Relaxed surfaces of PdN2 (Pa-3)

Miller indices refer to the conventional cell with roughly a = 4.9 Å. A slab's termination, or an adsorbate's site, needn't be the most stable one. Unless it was free, the lattice is the bulk crystal's, which may come from another functional.

A (110) slab (24 N and 12 Pd atoms), relaxed in r2SCAN with the first 17 atoms held:
36
Lattice="5.0303 0 0 0 7.1139 0 0 0 25.4464" pbc="T T F"
Pd 0 0 10.697
N 2.865 3.062 10.697
Pd 0 3.557 10.697
N 2.165 4.052 10.697
N 2.865 0 11.192
N 0.35 1.778 11.98
Pd 2.515 1.778 12.475
N 4.68 4.84 12.475
Pd 2.515 5.335 12.475
N 0.35 5.831 12.475
N 4.68 1.778 12.971
N 2.165 3.557 13.758
Pd 0 0 14.254
N 2.165 0.495 14.254
Pd 0 3.557 14.254
N 2.865 6.618 14.254
N 2.865 3.557 14.749
N 2.147 0.523 7.248
N 2.919 6.773 7.378
Pd 0.016 0.125 7.549
N 4.659 2.115 8.178
N 0.369 5.354 8.419
Pd 2.591 2.198 8.674
N 0.475 2.54 8.867
Pd 2.482 5.256 8.899
N 4.667 5.262 9.354
N 2.133 0.008 10.262
N 0.337 5.228 15.577
Pd 2.393 5.315 16.101
N 4.605 5.418 16.492
Pd 0.324 1.606 16.635
N 2.296 1.73 16.917
N 3.417 1.712 16.927
Pd 0.607 6.135 18.013
N 1.759 6.684 19.492
N 2.46 6.987 20.291
